Relaxed structures: Sr3SiCl2

In Sr3SiCl2, one Cl atom in 10 was replaced by S, Se or Te. All runs used one cell of 30 atoms, in which the atoms and the lattice relaxed.

Sr3SiCl2 (C2/m), relaxed in r2SCAN:
{"group": "C2/m", "cell": {"a": 7.666, "b": 13.394, "c": 4.562, "beta": 126.48}, "sites": [["Cl", "4h", 0, 0.1736, 0.5], ["Si", "2d", 0, 0.5, 0.5], ["Sr", "2a", 0, 0, 0], ["Sr", "4g", 0, 0.349, 0]]}

Sr3SiCl2 (C2/m), relaxed in PBEsol:
{"group": "C2/m", "cell": {"a": 7.529, "b": 13.174, "c": 4.432, "beta": 125.99}, "sites": [["Cl", "4h", 0, 0.1733, 0.5], ["Si", "2d", 0, 0.5, 0.5], ["Sr", "2a", 0, 0, 0], ["Sr", "4g", 0, 0.3446, 0]]}

Sr3SiCl2 (C2/m), relaxed in r2SCAN+SOC:
{"group": "C2/m", "cell": {"a": 7.666, "b": 13.394, "c": 4.561, "beta": 126.49}, "sites": [["Cl", "4h", 0, 0.1736, 0.5], ["Si", "2d", 0, 0.5, 0.5], ["Sr", "2a", 0, 0, 0], ["Sr", "4g", 0, 0.349, 0]]}

Sr3SiCl2 (started in C2/m), relaxed in HSE06:
{"group": "Immm", "cell": {"a": 4.574, "b": 6.158, "c": 13.538}, "sites": [["Cl", "4j", 0, 0.5, 0.3252], ["Si", "2d", 0, 0.5, 0], ["Sr", "2a", 0, 0, 0], ["Sr", "4i", 0, 0, 0.3511]]}

S substituting for Cl in Sr3SiCl2 (C2/m), 1 in 10, relaxed in r2SCAN:
30
Lattice="6.6547 3.0956 -6.7707 6.6547 3.0956 6.7707 8.8704 -6.1858 0" pbc="T T T"
Sr 8.893 -0.097 -4.686
Sr 13.297 0.017 -4.668
Cl 13.324 -3.092 -4.406
Cl 8.876 3.091 -4.402
Cl 6.651 0.02 -2.376
Cl 11.068 0.023 -2.386
Cl 15.526 0.004 -2.354
Sr 10.999 -3.079 -2.159
Sr 6.645 3.09 -2.094
Sr 11.091 3.097 -2.092
Si 8.871 -3.092 0.045
Si 13.263 -3.104 -0.042
Sr 4.436 0.001 -0.018
Sr 8.889 0.003 0.001
Sr 22.163 0.005 0.001
Si 8.875 3.078 -0.015
Si 13.307 3.116 -0.015
Sr 13.42 0.003 0.137
Sr 17.632 0.005 0.137
Sr 11.1 -3.105 2.103
Sr 15.504 -2.991 2.084
Sr 11.091 3.097 2.077
Cl 6.651 0.007 2.369
Cl 11.073 0.004 2.365
S 15.526 0.004 2.367
Cl 13.329 -3.11 4.384
Cl 8.875 3.078 4.395
Sr 13.398 -0.009 4.611
Sr 8.881 0.007 4.677
Si 11.134 0.016 6.729

S substituting for Cl in Sr3SiCl2 (C2/m), 1 in 10, relaxed in PBEsol:
30
Lattice="6.5472 3.0611 -6.6617 6.5472 3.0611 6.6617 8.7242 -6.1107 0" pbc="T T T"
Sr 8.748 -0.094 -4.587
Sr 13.085 0.022 -4.566
Cl 13.105 -3.053 -4.342
Cl 8.733 3.059 -4.34
Cl 6.546 0.02 -2.329
Cl 10.897 0.024 -2.331
Cl 15.273 0.008 -2.31
Sr 10.825 -3.039 -2.15
Sr 6.537 3.052 -2.083
Sr 10.911 3.063 -2.083
Si 8.726 -3.053 0.04
Si 13.043 -3.063 -0.039
Si 4.409 -3.043 -0.039
Sr 4.364 0.002 -0.013
Sr 8.742 0.003 0.002
Sr 21.804 0.013 0.002
Si 8.73 3.042 -0.014
Si 13.092 3.085 -0.014
Sr 13.193 0.007 0.12
Sr 17.353 0.009 0.12
Sr 10.914 -3.067 2.096
Sr 15.251 -2.951 2.075
Sr 10.911 3.063 2.07
Cl 6.542 0.007 2.322
Cl 10.894 0.008 2.32
S 15.273 0.008 2.32
Cl 13.101 -3.069 4.331
Cl 8.729 3.045 4.332
Sr 13.174 -0.006 4.512
Sr 8.738 0.013 4.578

S substituting for Cl in Sr3SiCl2 (C2/m), 1 in 10, relaxed in r2SCAN+SOC:
30
Lattice="6.6546 3.0957 -6.7713 6.6546 3.0957 6.7713 8.8702 -6.1857 0" pbc="T T T"
Sr 8.893 -0.097 -4.687
Sr 13.297 0.017 -4.668
Cl 13.323 -3.092 -4.406
Cl 8.875 3.091 -4.402
Cl 6.652 0.02 -2.377
Cl 11.069 0.022 -2.387
Cl 15.526 0.004 -2.354
Sr 10.998 -3.079 -2.16
Sr 6.645 3.09 -2.094
Sr 11.091 3.097 -2.092
Si 8.871 -3.092 0.045
Si 13.263 -3.104 -0.042
Sr 4.436 0.001 -0.018
Sr 8.889 0.003 0.001
Sr 22.162 0.005 0.001
Si 8.874 3.078 -0.015
Si 13.307 3.116 -0.015
Sr 13.42 0.003 0.136
Sr 17.631 0.005 0.136
Sr 11.1 -3.105 2.103
Sr 15.504 -2.991 2.085
Sr 11.091 3.097 2.077
Cl 6.651 0.007 2.37
Cl 11.074 0.004 2.366
S 15.526 0.004 2.367
Cl 13.327 -3.11 4.385
Cl 8.875 3.078 4.394
Sr 13.398 -0.009 4.612
Sr 8.881 0.008 4.678
Si 11.134 0.017 6.73

S substituting for Cl in Sr3SiCl2 (C2/m), 1 in 10, relaxed in HSE06:
30
Lattice="6.6722 3.0894 -6.825 6.6722 3.0894 6.825 8.8976 -6.1817 0" pbc="T T T"
Sr 8.922 -0.101 -4.743
Sr 13.336 0.016 -4.728
Cl 13.366 -3.092 -4.425
Cl 8.896 3.088 -4.417
Cl 6.662 0.021 -2.411
Cl 11.084 0.022 -2.435
Cl 15.569 -0.002 -2.396
Sr 11.026 -3.078 -2.164
Sr 15.56 -3.094 -2.085
Sr 11.121 3.089 -2.082
Si 8.897 -3.091 0.039
Si 13.296 -3.104 -0.044
Sr 4.448 -0.001 -0.026
Sr 8.919 0.001 -0.001
Sr 22.22 -0.005 -0.001
Si 8.895 3.074 -0.011
Si 13.346 3.103 -0.011
Sr 13.469 -0.002 0.161
Sr 17.669 -0.002 0.161
Sr 11.131 -3.11 2.097
Sr 15.545 -2.993 2.082
Sr 11.121 3.089 2.071
Cl 6.673 0 2.408
Cl 11.101 -0.002 2.4
S 15.569 -0.002 2.398
Cl 13.383 -3.116 4.39
Cl 8.907 3.067 4.414
Sr 8.907 0 4.74
Sr 13.441 -0.016 4.661
Si 11.171 0.01 6.781

Se substituting for Cl in Sr3SiCl2 (C2/m), 1 in 10, relaxed in r2SCAN:
30
Lattice="6.669 3.1027 -6.804 6.669 3.1027 6.804 8.8885 -6.198 0" pbc="T T T"
Sr 15.544 -3.088 -6.804
Sr 8.903 -0.034 -4.718
Sr 13.323 0.011 -4.696
Cl 13.364 -3.099 -4.424
Cl 8.89 3.11 -4.419
Cl 6.649 0.026 -2.39
Cl 11.119 0.026 -2.39
Cl 15.558 0.005 -2.366
Sr 11.051 -3.088 -2.131
Sr 6.659 3.097 -2.097
Sr 11.114 3.104 -2.1
Si 4.476 -3.079 -0.03
Si 13.303 -3.116 -0.03
Sr 4.445 0.001 -0.033
Sr 8.904 -0.004 0
Si 8.898 3.072 -0.022
Si 13.331 3.137 -0.022
Si 8.89 -3.097 0.054
Sr 13.406 0.007 0.091
Sr 17.711 0.003 0.091
Sr 11.125 -3.103 2.108
Sr 15.545 -3.058 2.086
Sr 11.114 3.104 2.078
Cl 6.67 -0.004 2.385
Cl 11.084 0.007 2.38
Se 15.558 0.005 2.387
Cl 13.329 -3.118 4.414
Cl 8.911 3.08 4.414
Sr 8.9 0.009 4.707
Sr 13.397 -0.004 4.673

Se substituting for Cl in Sr3SiCl2 (C2/m), 1 in 10, relaxed in PBEsol:
30
Lattice="6.5636 3.0684 -6.6952 6.5636 3.0684 6.6952 8.7447 -6.1223 0" pbc="T T T"
Sr 8.759 -0.028 -4.616
Sr 13.114 0.014 -4.597
Cl 13.148 -3.06 -4.358
Cl 8.75 3.08 -4.357
Cl 6.546 0.026 -2.343
Cl 10.943 0.028 -2.34
Cl 15.31 0.01 -2.325
Sr 10.882 -3.048 -2.119
Sr 6.554 3.061 -2.086
Sr 10.938 3.071 -2.091
Sr 8.736 -6.113 -0.001
Si 8.747 -3.058 0.048
Si 13.091 -3.072 -0.026
Si 4.402 -3.044 -0.026
Sr 4.374 0.003 -0.025
Sr 8.758 -0.003 -0.001
Si 8.757 3.037 -0.021
Si 13.119 3.106 -0.021
Sr 13.183 0.012 0.076
Sr 17.438 0.008 0.076
Sr 10.943 -3.062 2.098
Sr 15.298 -3.02 2.079
Sr 10.938 3.071 2.07
Cl 6.562 -0.006 2.338
Cl 10.909 0.012 2.337
Se 15.31 0.01 2.338
Cl 13.114 -3.076 4.355
Cl 8.766 3.049 4.352
Sr 8.758 0.013 4.609
Sr 13.175 0 4.577

Se substituting for Cl in Sr3SiCl2 (C2/m), 1 in 10, relaxed in r2SCAN+SOC:
30
Lattice="6.6709 3.1027 -6.8033 6.6709 3.1027 6.8033 8.8911 -6.198 0" pbc="T T T"
Sr 8.905 -0.034 -4.717
Sr 13.327 0.011 -4.696
Cl 13.365 -3.099 -4.423
Cl 8.897 3.11 -4.418
Cl 6.654 0.026 -2.391
Cl 11.12 0.025 -2.388
Cl 15.563 0.005 -2.366
Sr 11.055 -3.089 -2.131
Sr 6.661 3.097 -2.096
Sr 11.117 3.104 -2.101
Si 4.477 -3.079 -0.03
Si 13.307 -3.116 -0.03
Sr 4.447 0.001 -0.029
Sr 8.908 -0.004 -0.003
Si 8.901 3.072 -0.022
Si 13.334 3.137 -0.022
Si 8.892 -3.098 0.054
Sr 13.41 0.007 0.091
Sr 17.716 0.003 0.091
Sr 11.128 -3.103 2.107
Sr 15.55 -3.058 2.086
Sr 11.117 3.104 2.076
Cl 6.667 -0.004 2.386
Cl 11.09 0.007 2.38
Se 15.563 0.005 2.386
Cl 13.335 -3.118 4.416
Cl 8.91 3.079 4.413
Sr 8.903 0.009 4.708
Sr 13.401 -0.003 4.673
Sr 15.547 -3.088 6.8

Se substituting for Cl in Sr3SiCl2 (C2/m), 1 in 10, relaxed in HSE06:
30
Lattice="6.686 3.0964 -6.8611 6.686 3.0964 6.8611 8.9152 -6.194 0" pbc="T T T"
Sr 8.933 -0.036 -4.778
Sr 13.361 0.01 -4.759
Cl 13.408 -3.098 -4.445
Cl 8.91 3.104 -4.433
Cl 6.658 0.028 -2.426
Cl 11.141 0.027 -2.437
Cl 15.601 -0.001 -2.408
Sr 11.077 -3.087 -2.137
Sr 6.676 3.093 -2.089
Sr 11.143 3.096 -2.09
Si 4.496 -3.079 -0.033
Si 8.915 -3.097 0.047
Si 13.335 -3.116 -0.033
Sr 4.457 0 -0.045
Sr 8.935 -0.006 0.001
Sr 22.267 0.004 0.001
Si 8.918 3.068 -0.018
Si 13.369 3.124 -0.018
Sr 13.457 0.002 0.111
Sr 17.745 -0.004 0.111
Sr 11.155 -3.108 2.102
Sr 15.584 -3.062 2.083
Sr 11.143 3.096 2.073
Cl 6.691 -0.008 2.428
Cl 11.108 0 2.416
Se 15.601 -0.001 2.422
Cl 13.375 -3.125 4.424
Cl 8.943 3.068 4.435
Sr 13.439 -0.012 4.724
Sr 8.925 0.003 4.772

Te substituting for Cl in Sr3SiCl2 (C2/m), 1 in 10, relaxed in r2SCAN:
30
Lattice="6.7006 3.1141 -6.8709 6.7006 3.1141 6.8709 8.9312 -6.2218 0" pbc="T T T"
Sr 13.383 -0.005 -4.755
Sr 8.922 0.081 -4.783
Cl 13.458 -3.115 -4.46
Cl 8.925 3.152 -4.448
Cl 6.645 0.037 -2.418
Cl 11.219 0.03 -2.396
Cl 15.633 0.005 -2.393
Sr 11.159 -3.111 -2.078
Sr 6.691 3.108 -2.101
Sr 11.167 3.115 -2.12
Sr 4.466 0.001 -0.06
Sr 8.917 -6.199 -0.005
Si 4.472 -3.081 -0.006
Si 13.392 -3.138 -0.006
Sr 8.947 -0.02 -0.005
Sr 13.4 0.014 0.009
Sr 17.865 -0.004 0.009
Si 8.95 3.059 -0.036
Si 13.384 3.172 -0.036
Si 8.932 -3.11 0.067
Sr 11.181 -3.1 2.116
Sr 6.711 3.036 2.088
Sr 11.167 3.115 2.079
Cl 6.709 -0.035 2.423
Cl 11.107 0.01 2.411
Te 15.633 0.005 2.416
Cl 13.346 -3.135 4.475
Cl 8.988 3.08 4.453
Sr 8.942 0.008 4.77
Sr 13.406 0.006 4.793

Te substituting for Cl in Sr3SiCl2 (C2/m), 1 in 10, relaxed in PBEsol:
30
Lattice="6.5943 3.0794 -6.7579 6.5943 3.0794 6.7579 8.7857 -6.1444 0" pbc="T T T"
Sr 13.17 -0.006 -4.655
Sr 8.776 0.087 -4.672
Cl 13.233 -3.075 -4.389
Cl 8.787 3.125 -4.385
Cl 6.545 0.036 -2.369
Cl 11.029 0.033 -2.356
Cl 15.382 0.01 -2.352
Sr 10.989 -3.07 -2.065
Sr 6.586 3.075 -2.088
Sr 10.989 3.082 -2.109
Sr 8.779 -6.12 -0.011
Si 13.183 -3.089 -0.001
Si 4.392 -3.049 -0.001
Sr 4.395 0.003 -0.043
Sr 8.796 -0.018 -0.011
Sr 13.173 0.02 -0.002
Sr 17.591 0.001 -0.002
Si 8.808 3.025 -0.033
Si 13.17 3.14 -0.033
Si 8.788 -3.069 0.059
Sr 10.999 -3.053 2.103
Sr 6.608 2.998 2.086
Sr 10.989 3.082 2.071
Cl 6.597 -0.04 2.372
Cl 10.936 0.016 2.369
Te 15.382 0.01 2.362
Cl 13.141 -3.093 4.402
Cl 8.839 3.049 4.389
Sr 8.798 0.01 4.67
Sr 13.18 0.011 4.693

Te substituting for Cl in Sr3SiCl2 (C2/m), 1 in 10, relaxed in r2SCAN+SOC:
30
Lattice="6.7019 3.1145 -6.8712 6.7019 3.1145 6.8712 8.9328 -6.2224 0" pbc="T T T"
Sr 13.385 -0.006 -4.755
Sr 8.924 0.081 -4.783
Cl 13.456 -3.115 -4.458
Cl 8.928 3.152 -4.448
Cl 6.649 0.037 -2.419
Cl 11.225 0.03 -2.399
Cl 15.636 0.005 -2.392
Sr 11.161 -3.111 -2.079
Sr 6.692 3.108 -2.1
Sr 11.169 3.116 -2.12
Sr 4.467 0.001 -0.058
Sr 8.92 -6.199 -0.005
Si 4.473 -3.082 -0.006
Si 13.394 -3.138 -0.006
Sr 8.947 -0.02 -0.005
Sr 13.404 0.014 0.008
Sr 17.867 -0.005 0.008
Si 8.952 3.059 -0.036
Si 13.386 3.173 -0.036
Si 8.934 -3.11 0.067
Sr 11.184 -3.1 2.116
Sr 6.713 3.036 2.089
Sr 11.169 3.116 2.078
Cl 6.709 -0.035 2.423
Cl 11.113 0.01 2.413
Te 15.636 0.005 2.416
Cl 13.345 -3.136 4.472
Cl 8.988 3.08 4.452
Sr 8.944 0.009 4.771
Sr 13.408 0.006 4.793

Te substituting for Cl in Sr3SiCl2 (C2/m), 1 in 10, relaxed in HSE06:
30
Lattice="6.7207 3.1067 -6.9276 6.7207 3.1067 6.9276 8.9625 -6.2166 0" pbc="T T T"
Sr 15.652 -3.089 -6.92
Sr 13.425 -0.004 -4.819
Sr 8.955 0.077 -4.849
Cl 13.514 -3.112 -4.484
Cl 8.942 3.139 -4.454
Cl 6.65 0.039 -2.458
Cl 11.271 0.03 -2.43
Cl 15.683 -0.002 -2.428
Sr 11.189 -3.109 -2.083
Sr 6.713 3.098 -2.095
Sr 11.201 3.106 -2.109
Sr 4.481 -0.001 -0.091
Si 4.493 -3.08 -0.01
Si 13.431 -3.138 -0.01
Sr 8.992 -0.022 0.008
Sr 13.464 0.008 0.017
Sr 17.902 -0.012 0.017
Si 8.975 3.054 -0.032
Si 13.428 3.158 -0.032
Si 8.962 -3.109 0.061
Sr 11.22 -3.107 2.109
Sr 6.727 3.028 2.078
Sr 11.201 3.106 2.075
Cl 11.131 0.001 2.444
Cl 6.74 -0.034 2.473
Te 15.683 -0.002 2.452
Cl 13.373 -3.142 4.498
Cl 9.033 3.066 4.469
Sr 8.97 0.007 4.833
Sr 13.456 -0.002 4.844
